Relaxed structures from a DFT study of Si(CH3)3 adsorbed on Mo(110)

They can include metastable forms and reference structures, such as a clean host or a free molecule. Learned potentials proposed many of the starting structures, and made any amorphous part.

A slab (C3H9Mo64Si), relaxed in rev-vdW-DF2 with the first 32 atoms held:
77
Lattice="10.9074 0 0 -3.6358 10.2836 0 0 0 25" pbc="T T F"
Mo 0 0 6
Mo 2.727 0 6
Mo 5.454 0 6
Mo 8.181 0 6
Mo -0.909 2.571 6
Mo 1.818 2.571 6
Mo 4.545 2.571 6
Mo 7.272 2.571 6
Mo -1.818 5.142 6
Mo 0.909 5.142 6
Mo 3.636 5.142 6
Mo 6.363 5.142 6
Mo -2.727 7.713 6
Mo 0 7.713 6
Mo 2.727 7.713 6
Mo 5.454 7.713 6
Mo 0.909 1.285 8.226
Mo 3.636 1.285 8.226
Mo 6.363 1.285 8.226
Mo 9.089 1.285 8.226
Mo 0 3.856 8.226
Mo 2.727 3.856 8.226
Mo 5.454 3.856 8.226
Mo 8.181 3.856 8.226
Mo -0.909 6.427 8.226
Mo 1.818 6.427 8.226
Mo 4.545 6.427 8.226
Mo 7.272 6.427 8.226
Mo -1.818 8.998 8.226
Mo 0.909 8.998 8.226
Mo 3.636 8.998 8.226
Mo 6.363 8.998 8.226
Mo 2.728 -0.001 10.464
Mo 8.18 0.001 10.453
Mo 1.817 2.572 10.462
Mo 4.548 2.569 10.471
Mo 7.274 2.568 10.46
Mo 9.996 2.572 10.453
Mo 0.907 5.143 10.454
Mo 3.634 5.142 10.462
Mo 6.364 5.141 10.464
Mo 9.08 5.141 10.464
Mo -2.721 7.708 10.472
Mo -0.002 7.722 10.464
Mo 2.725 7.715 10.453
Mo 5.462 7.708 10.469
Mo -3.629 10.277 10.469
Mo 1.822 10.282 10.461
Mo 0.902 1.314 12.575
Mo 3.646 1.293 12.596
Mo 6.373 1.278 12.605
Mo 9.086 1.292 12.607
Mo 5.45 3.844 12.596
Mo 8.192 3.833 12.593
Mo 0 3.86 12.599
Mo 2.726 3.857 12.598
Mo -0.889 6.413 12.605
Mo 1.815 6.426 12.599
Mo 4.515 6.424 12.575
Mo 0.935 8.996 12.593
Mo 3.629 8.999 12.607
Mo 6.327 9.024 12.566
Mo 7.265 6.41 12.707
Mo -1.803 9.011 12.707
H 6.296 6.269 14.591
H -1.983 9.967 14.595
Si -2.067 7.246 14.81
C 7.102 6.59 15.323
C -2.01 9.102 15.329
H -0.907 5.319 15.948
H 7.249 5.693 15.944
H 0.135 6.765 15.939
H 6.595 7.373 15.909
H -2.908 9.321 15.928
H -1.107 9.256 15.937
C -0.899 6.412 16.062
H -1.24 6.663 17.082

A slab (C3H9Mo64Si), relaxed in rev-vdW-DF2 with the first 32 atoms held:
77
Lattice="10.9074 0 0 -3.6358 10.2836 0 0 0 25" pbc="T T F"
Mo 0 0 6
Mo 2.727 0 6
Mo 5.454 0 6
Mo 8.181 0 6
Mo -0.909 2.571 6
Mo 1.818 2.571 6
Mo 4.545 2.571 6
Mo 7.272 2.571 6
Mo -1.818 5.142 6
Mo 0.909 5.142 6
Mo 3.636 5.142 6
Mo 6.363 5.142 6
Mo -2.727 7.713 6
Mo 0 7.713 6
Mo 2.727 7.713 6
Mo 5.454 7.713 6
Mo 0.909 1.285 8.226
Mo 3.636 1.285 8.226
Mo 6.363 1.285 8.226
Mo 9.089 1.285 8.226
Mo 0 3.856 8.226
Mo 2.727 3.856 8.226
Mo 5.454 3.856 8.226
Mo 8.181 3.856 8.226
Mo -0.909 6.427 8.226
Mo 1.818 6.427 8.226
Mo 4.545 6.427 8.226
Mo 7.272 6.427 8.226
Mo -1.818 8.998 8.226
Mo 0.909 8.998 8.226
Mo 3.636 8.998 8.226
Mo 6.363 8.998 8.226
Mo 2.726 0.001 10.453
Mo 8.182 -0.001 10.464
Mo -0.906 2.569 10.471
Mo 1.82 2.568 10.461
Mo 4.542 2.572 10.453
Mo 7.271 2.572 10.462
Mo 0.911 5.141 10.464
Mo 3.626 5.141 10.464
Mo 6.361 5.143 10.454
Mo 9.088 5.142 10.462
Mo 0.008 7.708 10.469
Mo 2.733 7.708 10.472
Mo 5.451 7.722 10.464
Mo 8.178 7.715 10.453
Mo -3.632 10.283 10.46
Mo 1.825 10.278 10.469
Mo 0.92 1.278 12.605
Mo 3.632 1.292 12.607
Mo 6.356 1.314 12.575
Mo 9.1 1.294 12.596
Mo -0.004 3.844 12.596
Mo 2.738 3.833 12.593
Mo 5.454 3.86 12.599
Mo 8.18 3.857 12.598
Mo -0.938 6.424 12.575
Mo 4.565 6.413 12.605
Mo 7.268 6.426 12.599
Mo -1.825 9 12.607
Mo 0.873 9.024 12.566
Mo 6.389 8.995 12.593
Mo 1.811 6.409 12.707
Mo 3.651 9.011 12.707
H 0.848 6.255 14.594
H 3.469 9.97 14.594
Si 3.387 7.247 14.809
C 1.65 6.587 15.325
C 3.435 9.104 15.326
H 4.561 5.324 15.938
H 5.589 6.78 15.941
H 1.14 7.37 15.907
H 2.532 9.322 15.917
H 4.333 9.259 15.942
H 1.803 5.694 15.951
C 4.559 6.417 16.06
H 4.214 6.659 17.08

A slab (C3H9Mo64Si), relaxed in rev-vdW-DF2 with the first 32 atoms held:
77
Lattice="10.9074 0 0 -3.6358 10.2836 0 0 0 25" pbc="T T F"
Mo 0 0 6
Mo 2.727 0 6
Mo 5.454 0 6
Mo 8.181 0 6
Mo -0.909 2.571 6
Mo 1.818 2.571 6
Mo 4.545 2.571 6
Mo 7.272 2.571 6
Mo -1.818 5.142 6
Mo 0.909 5.142 6
Mo 3.636 5.142 6
Mo 6.363 5.142 6
Mo -2.727 7.713 6
Mo 0 7.713 6
Mo 2.727 7.713 6
Mo 5.454 7.713 6
Mo 0.909 1.285 8.226
Mo 3.636 1.285 8.226
Mo 6.363 1.285 8.226
Mo 9.089 1.285 8.226
Mo 0 3.856 8.226
Mo 2.727 3.856 8.226
Mo 5.454 3.856 8.226
Mo 8.181 3.856 8.226
Mo -0.909 6.427 8.226
Mo 1.818 6.427 8.226
Mo 4.545 6.427 8.226
Mo 7.272 6.427 8.226
Mo -1.818 8.998 8.226
Mo 0.909 8.998 8.226
Mo 3.636 8.998 8.226
Mo 6.363 8.998 8.226
Mo 2.721 0.004 10.472
Mo 5.446 0.005 10.469
Mo -0.907 2.57 10.454
Mo 1.827 2.571 10.464
Mo 4.543 2.572 10.464
Mo 7.273 2.571 10.462
Mo -1.817 5.141 10.462
Mo 0.912 5.141 10.453
Mo 3.633 5.145 10.461
Mo 6.36 5.144 10.471
Mo -0.007 7.719 10.469
Mo 2.728 7.712 10.453
Mo 5.45 7.714 10.46
Mo 8.179 7.714 10.464
Mo -3.633 10.275 10.464
Mo 4.547 10.282 10.453
Mo 0.889 1.299 12.605
Mo 6.392 1.289 12.575
Mo 9.093 1.287 12.599
Mo 0 3.853 12.599
Mo 2.716 3.88 12.593
Mo 5.458 3.868 12.596
Mo 8.182 3.856 12.598
Mo -0.902 6.399 12.575
Mo 1.821 6.421 12.607
Mo 4.534 6.435 12.605
Mo 7.262 6.42 12.596
Mo 0.945 8.973 12.566
Mo 3.643 8.997 12.607
Mo 6.337 9.001 12.593
Mo 3.643 1.303 12.708
Mo -1.833 8.986 12.707
H 4.607 1.446 14.594
H -1.645 8.027 14.592
Si 2.066 0.466 14.81
C 3.8 1.13 15.327
C -1.617 8.893 15.326
H 4.305 0.352 15.92
H -0.139 0.933 15.939
H 3.649 2.03 15.941
H 0.89 2.388 15.939
H -2.515 8.735 15.941
H -0.714 8.678 15.918
C 0.892 1.295 16.06
H 1.235 1.053 17.08

A slab (C3H9Mo64Si), relaxed in rev-vdW-DF2 with the first 32 atoms held:
77
Lattice="10.9074 0 0 -3.6358 10.2836 0 0 0 25" pbc="T T F"
Mo 0 0 6
Mo 2.727 0 6
Mo 5.454 0 6
Mo 8.181 0 6
Mo -0.909 2.571 6
Mo 1.818 2.571 6
Mo 4.545 2.571 6
Mo 7.272 2.571 6
Mo -1.818 5.142 6
Mo 0.909 5.142 6
Mo 3.636 5.142 6
Mo 6.363 5.142 6
Mo -2.727 7.713 6
Mo 0 7.713 6
Mo 2.727 7.713 6
Mo 5.454 7.713 6
Mo 0.909 1.285 8.226
Mo 3.636 1.285 8.226
Mo 6.363 1.285 8.226
Mo 9.089 1.285 8.226
Mo 0 3.856 8.226
Mo 2.727 3.856 8.226
Mo 5.454 3.856 8.226
Mo 8.181 3.856 8.226
Mo -0.909 6.427 8.226
Mo 1.818 6.427 8.226
Mo 4.545 6.427 8.226
Mo 7.272 6.427 8.226
Mo -1.818 8.998 8.226
Mo 0.909 8.998 8.226
Mo 3.636 8.998 8.226
Mo 6.363 8.998 8.226
Mo 2.726 0.002 10.458
Mo 8.182 0.002 10.461
Mo 1.822 2.574 10.465
Mo 4.546 2.57 10.455
Mo 7.273 2.573 10.454
Mo 9.997 2.565 10.467
Mo -1.816 5.14 10.455
Mo 0.898 5.137 10.452
Mo 3.633 5.145 10.47
Mo 6.354 5.148 10.464
Mo -2.727 7.712 10.46
Mo 0 7.713 10.459
Mo 2.737 7.705 10.476
Mo 5.441 7.718 10.477
Mo -3.634 10.279 10.464
Mo 1.825 10.279 10.466
Mo 0.916 1.286 12.607
Mo 3.628 1.287 12.61
Mo 6.352 1.31 12.579
Mo 9.097 1.293 12.592
Mo 2.736 3.834 12.592
Mo 5.462 3.826 12.579
Mo 0 3.869 12.597
Mo 8.188 3.855 12.598
Mo -0.9 6.432 12.6
Mo 1.793 6.429 12.613
Mo 7.303 6.431 12.573
Mo -1.816 9.001 12.607
Mo 0.876 9.015 12.58
Mo 6.391 9.009 12.591
Mo 4.547 6.409 12.702
Mo 3.651 9.025 12.695
H 5.464 5.863 14.593
H 3.732 9.957 14.639
Si 3.204 7.299 14.79
C 3.456 9.121 15.35
C 4.756 6.316 15.357
H 1.601 5.608 15.789
H 0.872 7.236 15.771
H 2.532 9.469 15.833
H 4.431 5.447 15.949
C 1.806 6.679 15.926
H 5.413 6.966 15.954
H 4.287 9.134 16.073
H 2.143 6.841 16.966
